Relaxed structures: Au(001) on VN(001) (rock salt structure)

The metal film is strained to fit the substrate, and the learned potential PET-MAD placed it. DFT then relaxed the substrate's upper half and the film's two nearest planes, with the rest of the film rigid.

The substrate's slab alone (44 N and 44 V atoms), relaxed in r2SCAN+rVV10:
88
Lattice="2.894 5.788 0 -11.576 8.682 0 0 0 26.2657" pbc="T T F"
N -2.883 2.893 5.5
N 0.011 2.893 5.5
N -5.777 5.787 5.5
N -2.883 5.787 5.5
N 0.011 5.787 5.5
N -11.565 8.681 5.5
N -8.671 8.681 5.5
N -5.777 8.681 5.5
N -2.883 8.681 5.5
N -8.671 11.575 5.5
N -5.777 11.575 5.5
V -1.433 1.445 5.735
V -4.327 4.339 5.735
V -1.433 4.339 5.735
V 1.461 4.339 5.735
V -7.221 7.233 5.735
V -4.327 7.233 5.735
V -1.433 7.233 5.735
V -10.115 10.127 5.735
V -7.221 10.127 5.735
V -4.327 10.127 5.735
V -7.221 13.021 5.735
V 0 0 7.63
N -1.447 1.447 7.63
V -2.894 2.894 7.63
V 0 2.894 7.63
N -4.341 4.341 7.63
N -1.447 4.341 7.63
N 1.447 4.341 7.63
V -5.788 5.788 7.63
V -2.894 5.788 7.63
V 0 5.788 7.63
N -7.235 7.235 7.63
N -4.341 7.235 7.63
N -1.447 7.235 7.63
V -8.682 8.682 7.63
V -5.788 8.682 7.63
V -2.894 8.682 7.63
N -10.129 10.129 7.63
N -7.235 10.129 7.63
N -4.341 10.129 7.63
V -8.682 11.576 7.63
V -5.788 11.576 7.63
N -7.235 13.023 7.63
N -0.024 0.038 9.702
N 0.021 2.858 9.712
N -2.943 2.966 9.689
N -0.004 5.738 9.702
N -5.829 5.838 9.698
N -2.88 5.784 9.715
N -8.696 8.625 9.69
N -2.872 8.641 9.702
N -5.778 8.726 9.702
N -8.698 11.591 9.703
N -5.799 11.566 9.739
V -1.542 1.479 9.786
V -1.43 4.272 9.844
V -4.421 4.406 9.839
V 1.454 4.366 9.848
V -4.365 7.225 9.799
V -1.345 7.224 9.772
V -7.231 7.289 9.833
V -10.042 10.081 9.79
V -7.3 10.11 9.813
V -4.264 10.118 9.81
V -7.289 13.021 9.841
V -0.094 2.932 11.628
V -2.836 2.961 11.619
V -2.923 5.719 11.624
V 0.099 5.746 11.639
V -5.7 5.813 11.633
V -8.592 8.688 11.633
V -5.792 8.693 11.625
V -2.962 8.765 11.625
V -5.827 11.526 11.649
V -8.62 11.658 11.636
V -8.665 14.378 11.62
N -1.429 7.237 11.734
N -10.135 10.123 11.758
N -1.435 1.436 11.865
N -4.352 4.306 11.929
N 1.452 4.278 11.944
N -1.435 4.403 11.946
N -7.211 7.211 11.882
N -4.305 7.26 11.884
N -7.247 10.128 11.918
N -4.354 10.172 11.892
N -7.176 13.049 11.934

The substrate's slab alone (44 N and 44 V atoms), relaxed in r2SCAN+rVV10:
88
Lattice="2.894 5.788 0 -11.576 8.682 0 0 0 26.2657" pbc="T T F"
N -2.883 2.893 5.5
N 0.011 2.893 5.5
N -5.777 5.787 5.5
N -2.883 5.787 5.5
N 0.011 5.787 5.5
N -11.565 8.681 5.5
N -8.671 8.681 5.5
N -5.777 8.681 5.5
N -2.883 8.681 5.5
N -8.671 11.575 5.5
N -5.777 11.575 5.5
V -1.433 1.445 5.735
V -4.327 4.339 5.735
V -1.433 4.339 5.735
V 1.461 4.339 5.735
V -7.221 7.233 5.735
V -4.327 7.233 5.735
V -1.433 7.233 5.735
V -10.115 10.127 5.735
V -7.221 10.127 5.735
V -4.327 10.127 5.735
V -7.221 13.021 5.735
V 0 0 7.63
N -1.447 1.447 7.63
V -2.894 2.894 7.63
V 0 2.894 7.63
N -4.341 4.341 7.63
N -1.447 4.341 7.63
N 1.447 4.341 7.63
V -5.788 5.788 7.63
V -2.894 5.788 7.63
V 0 5.788 7.63
N -7.235 7.235 7.63
N -4.341 7.235 7.63
N -1.447 7.235 7.63
V -8.682 8.682 7.63
V -5.788 8.682 7.63
V -2.894 8.682 7.63
N -10.129 10.129 7.63
N -7.235 10.129 7.63
N -4.341 10.129 7.63
V -8.682 11.576 7.63
V -5.788 11.576 7.63
N -7.235 13.023 7.63
N -2.887 2.892 9.707
N 0.005 2.891 9.708
N -5.78 5.787 9.709
N -2.889 5.787 9.709
N 0.002 5.788 9.709
N -8.68 8.681 9.708
N -5.785 8.683 9.707
N -2.889 8.683 9.707
N -8.678 11.574 9.708
N -5.781 11.574 9.709
N -8.68 14.467 9.708
V -1.44 1.446 9.803
V -4.333 4.332 9.805
V -1.44 4.333 9.8
V 1.451 4.339 9.804
V -7.227 7.242 9.803
V -4.335 7.243 9.802
V -1.443 7.243 9.8
V -10.125 10.125 9.802
V -7.231 10.124 9.807
V -4.334 10.123 9.805
V -7.228 13.022 9.803
V -2.888 2.896 11.63
V 0.014 2.894 11.631
V -5.774 5.787 11.63
V -2.903 5.779 11.629
V 0.008 5.792 11.629
V 2.877 5.788 11.63
V -8.684 8.69 11.631
V -5.8 8.68 11.631
V -2.891 8.685 11.631
V -8.655 11.581 11.63
V -5.778 11.569 11.63
N -1.444 1.448 11.885
N -4.337 4.339 11.887
N -1.441 4.343 11.877
N 1.451 4.339 11.882
N -7.232 7.231 11.879
N -4.337 7.235 11.88
N -1.444 7.23 11.876
N -10.126 10.129 11.878
N -7.23 10.13 11.888
N -4.336 10.129 11.88
N -7.23 13.027 11.879

The strained film alone (44 Au atoms), relaxed in r2SCAN+rVV10:
44
Lattice="2.894 5.788 0 -11.576 8.682 0 0 0 26.2657" pbc="T T F"
Au 0.474 1.785 14.096
Au -1.368 3.89 14.096
Au 1 5.732 14.096
Au -3.21 5.995 14.096
Au -7.419 6.258 14.096
Au -0.842 7.836 14.096
Au -5.051 8.099 14.096
Au -9.261 8.363 14.096
Au -2.683 9.941 14.096
Au -6.893 10.204 14.096
Au -8.735 12.309 14.096
Au -1.631 1.918 16.134
Au 0.737 3.76 16.134
Au -3.472 4.023 16.134
Au -1.105 5.865 16.134
Au -5.314 6.128 16.134
Au -2.946 7.969 16.134
Au -7.156 8.232 16.134
Au -4.788 10.074 16.134
Au -8.997 10.337 16.134
Au -6.63 12.179 16.134
Au -8.471 14.283 16.134
Au 0.477 1.791 18.179
Au -1.365 3.895 18.179
Au 1.003 5.737 18.179
Au -3.206 6 18.179
Au -7.416 6.263 18.179
Au -0.839 7.842 18.179
Au -5.048 8.105 18.179
Au -9.258 8.368 18.179
Au -2.68 9.946 18.179
Au -6.89 10.21 18.179
Au -8.731 12.314 18.179
Au -1.628 1.922 20.23
Au 0.74 3.764 20.23
Au -3.47 4.027 20.23
Au -1.102 5.869 20.23
Au -5.311 6.132 20.23
Au -2.943 7.973 20.23
Au -7.153 8.236 20.23
Au -4.785 10.078 20.23
Au -8.994 10.341 20.23
Au -6.627 12.183 20.23
Au -8.468 14.287 20.23
